Relaxed structures from a DFT study of these cases:
- bulk polar (Pca21) Hf0.5Zr0.5O2; ordered alloy, stress-free
- bulk rock-salt HfN; stress-free
- a shorted capacitor of polar (Pca21) Hf0.5Zr0.5O2 (001) between Hf-ended HfN(111) electrodes; 8 cation planes thick, ordered alloy, rock-salt HfN strained to fit the film, abrupt single-domain model

They can include metastable forms, forms that only their symmetry keeps from distorting, and reference structures, such as a clean host or a free molecule. Many lattices were held, and may come from another functional. Learned potentials proposed many of the starting structures, and made any amorphous part.

A periodic stack of film and electrode (64 Hf, 30 N, 96 O and 24 Zr atoms), relaxed in r2SCAN+rVV10 with its third lattice vector free:
214
Lattice="5.2453 0 0 0.0046 15.1053 0 1.4844 5.5064 31.2786" pbc="T T T"
Zr 2.286 12.611 0.021
O 3.355 5.952 0.668
O 0.742 6.559 0.721
O 3.359 11.03 0.727
O 3.383 0.953 0.763
O 0.765 1.518 0.811
O 0.681 11.592 0.882
O 1.33 3.973 1.054
O 3.984 8.576 1.064
O 1.325 9.035 1.103
O 3.949 13.64 1.076
O 3.987 3.551 1.157
O 1.309 14.05 1.196
Zr 2.699 4.98 2.407
Hf 5.33 7.65 2.409
Zr 2.679 10.039 2.432
Hf 5.32 2.618 2.463
Hf 5.285 12.712 2.489
Zr 2.689 15.069 2.468
O 4.453 0.968 3.245
O 1.829 1.631 3.227
O 4.444 6.004 3.191
O 1.823 6.66 3.177
O 1.801 11.695 3.239
O 4.414 11.054 3.255
O 3.744 3.632 3.699
O 1.104 3.999 3.668
O 3.741 8.662 3.664
O 1.09 9.019 3.682
O 3.73 13.703 3.703
O 1.094 14.06 3.738
Zr 2.377 2.628 4.991
Hf 4.988 4.979 4.961
Zr 2.371 7.658 4.96
Hf 4.986 10.008 4.974
Zr 2.361 12.687 5.007
Hf 4.989 15.048 5.006
O 0.608 1.619 5.733
O 3.244 5.969 5.692
O 0.617 6.65 5.724
O 3.245 10.996 5.728
O 3.241 16.033 5.723
O 0.611 11.674 5.757
O 3.954 3.616 6.237
O 1.305 3.998 6.219
O 3.952 8.641 6.236
O 1.314 9.023 6.24
O 3.952 13.671 6.26
O 1.304 14.058 6.269
Hf 5.316 2.634 7.508
Zr 2.688 4.987 7.5
Hf 5.326 7.679 7.498
Zr 2.695 10.026 7.518
Hf 5.328 12.704 7.535
Zr 2.703 15.048 7.529
O 1.832 1.654 8.209
O 4.445 6.01 8.245
O 1.813 6.682 8.249
O 1.836 11.722 8.245
O 4.453 11.024 8.279
O 4.453 16.061 8.269
O 1.109 4.009 8.744
O 3.754 3.629 8.759
O 3.757 8.655 8.792
O 1.111 9.037 8.794
O 3.769 13.685 8.8
O 1.124 14.073 8.805
Zr 2.383 2.597 10.028
Hf 4.996 4.987 10.008
Zr 2.363 7.672 10.05
Hf 4.978 9.999 10.055
Zr 2.373 12.713 10.073
Hf 4.98 15.037 10.069
O 0.597 16.745 10.723
O 3.249 5.995 10.76
O 0.627 6.637 10.847
O 3.25 11.001 10.81
O 0.623 11.668 10.778
O 3.259 16.049 10.817
O 1.315 3.995 11.246
O 3.945 3.652 11.273
O 1.303 9.022 11.349
O 3.937 13.673 11.338
O 1.295 14.057 11.34
O 3.948 8.638 11.355
Hf 5.314 2.669 12.498
Zr 2.672 4.998 12.543
Hf 5.336 7.676 12.605
Zr 2.709 10.004 12.611
Hf 5.331 12.66 12.561
Zr 2.719 15.013 12.686
O 1.78 16.776 13.179
O 1.831 11.691 13.339
O 4.415 6.028 13.367
O 1.792 6.658 13.415
O 4.468 10.966 13.382
O 4.447 16.126 13.389
O 1.134 4.029 13.737
O 3.782 3.626 13.787
O 3.869 13.547 13.835
O 1.084 14.044 13.829
O 3.781 8.605 13.933
O 1.152 9.043 13.917
Zr 2.403 17.587 14.965
Hf 4.963 4.921 15.064
Zr 2.335 12.808 15.099
Hf 4.891 15.024 15.078
Zr 2.305 7.674 15.208
Hf 4.921 9.941 15.162
O 1.06 3.714 16.137
O 0.959 6.277 16.119
O 3.6 6.272 16.097
O 0.985 11.303 16.051
O 3.621 11.353 16.071
O 1.04 16.363 16.176
O 3.82 16.511 16.169
O 3.679 3.806 16.294
O 0.969 8.755 16.446
O 3.772 13.824 16.399
O 3.646 8.849 16.492
O 1.039 13.801 16.456
Zr 2.469 15.24 17.158
Hf 4.884 7.362 17.425
Hf 4.942 12.39 17.407
Zr 2.294 4.993 17.459
Zr 2.253 10.152 17.537
Hf 4.999 17.824 17.463
O 1.505 18.036 18.638
O 4.053 10.798 18.656
O 1.365 12.087 18.685
O 3.994 16.45 18.732
O 4.082 13.608 18.871
O 1.456 15.103 18.908
Hf 5.784 4.565 20.015
Hf 3.169 18.13 20.089
Hf 3.215 6.113 20.169
Hf 3.261 9.128 20.203
Hf 5.813 10.599 20.168
Hf 3.169 12.116 20.198
Hf 5.833 13.62 20.244
Hf 5.825 16.632 20.188
Hf 5.876 7.618 20.263
Hf 3.221 15.107 20.25
N 4.066 4.559 21.474
N 1.444 6.038 21.508
N 4.092 7.598 21.538
N 4.073 16.669 21.532
N 1.444 18.179 21.486
N 1.473 9.135 21.567
N 4.067 10.624 21.582
N 1.447 12.101 21.58
N 4.079 13.608 21.601
N 1.449 15.142 21.582
Hf 2.33 4.584 22.832
Hf 4.945 6.085 22.855
Hf 2.325 7.579 22.88
Hf 4.939 9.072 22.894
Hf 2.316 10.585 22.898
Hf 4.952 12.113 22.902
Hf 2.322 13.645 22.914
Hf 4.941 15.163 22.903
Hf 2.331 16.671 22.886
Hf 4.96 18.184 22.85
N 5.826 4.59 24.242
N 5.823 16.667 24.239
N 3.215 18.185 24.224
N 3.197 6.076 24.27
N 5.826 7.58 24.289
N 3.196 9.089 24.291
N 5.821 10.602 24.289
N 3.194 12.103 24.271
N 5.82 13.611 24.268
N 3.202 15.142 24.263
Hf 4.074 4.564 25.621
Hf 4.075 13.638 25.643
Hf 1.451 15.148 25.612
Hf 4.086 16.653 25.592
Hf 1.472 18.167 25.582
Hf 1.446 6.062 25.665
Hf 4.071 7.569 25.673
Hf 1.446 9.083 25.671
Hf 4.07 10.598 25.669
Hf 1.454 12.12 25.673
N 4.964 15.139 26.95
N 2.342 16.642 26.922
N 4.965 18.157 26.919
N 4.955 6.085 27.009
N 2.328 7.574 27.021
N 4.94 9.07 27.003
N 2.302 10.604 26.975
N 4.929 12.137 26.957
N 2.323 13.666 26.963
N 2.336 19.67 26.972
Hf 5.774 10.614 28.302
Hf 3.135 12.151 28.32
Hf 3.249 15.139 28.329
Hf 5.84 16.655 28.273
Hf 3.2 18.147 28.264
Hf 5.84 19.649 28.323
Hf 3.194 6.066 28.398
Hf 3.189 9.128 28.366
Hf 5.827 13.622 28.366
Hf 5.817 7.603 28.451
O 4.932 18.112 29.615
O 5.06 15.135 29.74
O 2.367 16.622 29.683
O 4.969 9.256 29.804
O 2.293 13.852 29.817
O 2.374 19.474 29.811
Zr 3.898 8.031 31.211
Hf 6.521 10.463 31.237
Zr 3.89 13.079 31.17
Hf 6.555 15.505 31.203
Hf 6.521 5.516 31.259
